Relaxed structures: Ia-3 Sc2O3(110) on R-3m KNdTe2(10-14)

2 cells of Sc2O3(110) on 3 of KNdTe2(10-14), with [001] along [20-2-1]; the film is strained by −0.9% and −1.5% in the plane and +1.2% along its normal. The learned potential PET-MAD placed the film on the substrate, for up to three pairs of terminations. DFT then relaxed up to 6 Å on each side of the interface, with the rest of the substrate held and the rest of the film rigid, and the same atoms of each slab alone.

The strained slab of Ia-3 Sc2O3(110) alone (144 O and 96 Sc atoms), relaxed in r2SCAN+rVV10:
240
Lattice="0 9.6962 0 -13.7868 0 0 0 0 33.6" pbc="T T F"
O -11.633 1.194 6.938
O -4.739 6.042 6.938
O -8.394 1.069 7.014
O -1.501 5.917 7.014
O -1.266 1.81 7.152
Sc -6.915 2.43 7.181
O -5.001 3.171 7.172
O -8.159 6.658 7.152
Sc -0.021 7.278 7.181
O -11.894 8.019 7.172
Sc -10.059 2.385 7.347
Sc -3.166 7.233 7.347
Sc -3.134 2.378 7.391
Sc -10.027 7.226 7.391
Sc -13.163 2.381 7.539
O -8.349 3.696 7.531
O -11.584 3.766 7.532
Sc -6.27 7.229 7.539
O -1.455 8.544 7.531
O -4.69 8.614 7.532
Sc -4.657 4.79 8.555
Sc -11.55 9.638 8.555
O -3.366 1.037 8.813
O -10.259 5.885 8.813
Sc -8.302 0.329 8.95
Sc -1.396 0.343 8.892
O -6.513 1.51 8.877
O -2.859 3.676 8.852
Sc -8.289 5.191 8.892
Sc -1.409 5.177 8.95
O -13.407 6.358 8.877
O -9.753 8.524 8.852
O -13.231 1.03 9.096
O -10.108 1.472 9.139
O -0.005 3.689 9.122
O -6.337 5.878 9.096
O -3.215 6.319 9.139
O -6.898 8.537 9.122
Sc -11.998 4.787 9.217
Sc -5.104 9.635 9.217
O -8.223 3.699 10.383
O -1.329 8.547 10.384
Sc -3.394 2.426 10.506
O -5.021 3.811 10.46
Sc -10.288 7.274 10.506
O -11.914 8.659 10.46
Sc -13.483 2.412 10.737
O -11.594 3.325 10.663
Sc -6.59 7.26 10.737
O -4.701 8.173 10.663
O -1.568 1.498 10.781
Sc -6.582 2.423 10.753
O -8.461 6.346 10.782
Sc -13.476 7.271 10.753
O -8.155 1.023 10.977
Sc -9.782 2.406 10.978
O -1.261 5.871 10.977
Sc -2.888 7.254 10.978
O -4.925 1.147 11.054
O -11.818 5.995 11.054
Sc -8.067 4.844 12.216
Sc -1.174 9.693 12.216
O -3.061 3.322 12.323
O -13.715 3.795 12.313
O -9.955 8.171 12.323
O -6.822 8.643 12.313
O -13.167 1.148 12.373
O -6.274 5.996 12.373
Sc -11.754 4.506 12.471
Sc -4.861 4.492 12.472
Sc -11.755 9.34 12.472
Sc -4.861 9.354 12.471
O -10.343 1.153 12.572
O -6.655 3.325 12.62
O -9.794 3.794 12.63
O -3.449 6.001 12.572
O -13.549 8.173 12.62
O -2.9 8.642 12.63
Sc -1.655 4.846 12.727
Sc -8.549 9.694 12.727
O -4.784 1.152 13.908
O -11.678 6.001 13.908
O -1.562 1.025 13.986
Sc -13.716 2.411 13.979
O -8.455 5.873 13.986
Sc -6.823 7.259 13.979
O -8.156 1.499 14.163
Sc -10.03 2.422 14.232
Sc -3.138 2.422 14.232
O -1.263 6.347 14.163
Sc -10.031 7.27 14.232
Sc -3.137 7.271 14.232
O -11.907 3.344 14.303
O -5.014 8.192 14.303
Sc -6.346 2.43 14.484
O -4.715 3.817 14.476
Sc -13.239 7.279 14.484
O -11.608 8.665 14.476
O -1.492 3.691 14.555
O -8.386 8.539 14.555
Sc -11.512 4.846 15.736
Sc -4.619 9.694 15.736
O -10.268 1.048 15.832
O -13.408 1.517 15.843
O -3.375 5.896 15.832
O -6.514 6.365 15.843
O -9.718 3.69 15.892
O -2.825 8.538 15.892
Sc -8.308 0.335 15.992
Sc -1.414 0.351 15.992
Sc -8.307 5.199 15.992
Sc -1.414 5.183 15.992
O -6.347 1.047 16.149
O -3.212 1.519 16.14
O -6.894 3.694 16.092
O -13.24 5.895 16.149
O -10.106 6.367 16.14
O -0.001 8.542 16.092
Sc -5.103 4.843 16.246
Sc -11.996 9.691 16.246
O -1.335 3.688 17.428
O -8.229 8.536 17.428
Sc -10.27 2.431 17.498
O -11.903 3.821 17.507
Sc -3.376 7.279 17.498
O -5.009 8.67 17.507
O -4.706 3.342 17.681
O -11.599 8.19 17.681
O -8.464 1.498 17.823
Sc -13.476 2.421 17.751
Sc -6.583 2.418 17.752
O -1.57 6.346 17.823
Sc -13.477 7.266 17.752
Sc -6.583 7.269 17.751
O -1.265 1.019 17.995
Sc -2.897 2.411 18.005
O -8.158 5.867 17.995
Sc -9.79 7.259 18.005
O -11.833 1.153 18.074
O -4.94 6.001 18.074
Sc -1.174 4.844 19.256
Sc -8.067 9.693 19.256
O -6.274 1.148 19.412
O -9.955 3.322 19.362
O -6.822 3.795 19.352
O -13.167 5.996 19.412
O -3.061 8.171 19.362
O -13.715 8.643 19.352
Sc -11.755 4.492 19.512
Sc -4.861 4.506 19.511
Sc -4.861 9.34 19.512
Sc -11.754 9.354 19.511
O -3.449 1.153 19.611
O -10.343 6.001 19.611
O -13.549 3.325 19.659
O -2.9 3.794 19.67
O -6.655 8.173 19.659
O -9.794 8.642 19.67
Sc -8.549 4.846 19.766
Sc -1.655 9.694 19.766
O -11.678 1.152 20.947
O -4.784 6.001 20.947
O -8.455 1.025 21.025
Sc -6.823 2.411 21.018
O -1.562 5.873 21.025
Sc -13.716 7.259 21.018
O -1.263 1.499 21.202
O -8.156 6.347 21.202
Sc -10.031 2.422 21.271
Sc -3.137 2.422 21.272
O -5.014 3.344 21.343
Sc -10.03 7.271 21.272
Sc -3.138 7.27 21.271
O -11.907 8.192 21.343
Sc -13.239 2.43 21.524
O -11.608 3.817 21.515
Sc -6.346 7.279 21.524
O -4.715 8.665 21.515
O -8.386 3.691 21.594
O -1.492 8.539 21.594
Sc -11.511 0.015 22.75
Sc -4.618 4.863 22.75
O -3.384 1.033 22.85
O -6.491 1.495 22.856
O -2.814 3.69 22.912
O -10.277 5.881 22.85
O -13.385 6.343 22.856
O -9.708 8.538 22.912
Sc -8.307 0.345 22.983
Sc -1.398 0.341 23.007
Sc -8.291 5.189 23.007
Sc -1.414 5.194 22.983
O -0.007 3.69 23.117
O -6.901 8.538 23.117
O -13.236 1.057 23.174
O -10.105 1.53 23.188
Sc -12.015 4.833 23.232
O -6.343 5.905 23.174
O -3.212 6.378 23.188
Sc -5.121 9.681 23.232
Sc -3.36 2.403 24.5
O -8.204 3.658 24.452
O -5.02 3.768 24.453
Sc -10.253 7.251 24.5
O -1.311 8.506 24.452
O -11.913 8.617 24.453
O -11.614 3.325 24.713
O -4.721 8.173 24.713
O -1.575 1.476 24.817
Sc -6.578 2.387 24.802
O -8.469 6.324 24.817
Sc -13.471 7.235 24.802
Sc -13.519 2.397 24.867
Sc -6.626 7.245 24.867
O -8.15 0.979 24.972
O -1.257 5.827 24.972
O -4.926 1.131 25.118
Sc -9.8 2.393 25.118
O -11.82 5.979 25.118
Sc -2.907 7.241 25.118
Sc -7.992 4.736 26.178
Sc -1.098 9.584 26.178
O -13.176 1.048 26.28
O -3.085 3.305 26.323
Sc -4.886 4.487 26.343
O -6.282 5.896 26.28
O -9.979 8.153 26.323
Sc -11.779 9.335 26.343
Sc -11.734 4.46 26.356
Sc -4.84 9.308 26.356
O -13.663 3.881 26.495
Sc -1.745 4.692 26.535
O -6.77 8.729 26.495
Sc -8.639 9.541 26.535
O -10.265 1.072 26.572
O -6.58 3.29 26.625
O -9.823 4.018 26.65
O -3.371 5.92 26.572
O -13.473 8.138 26.625
O -2.93 8.866 26.65
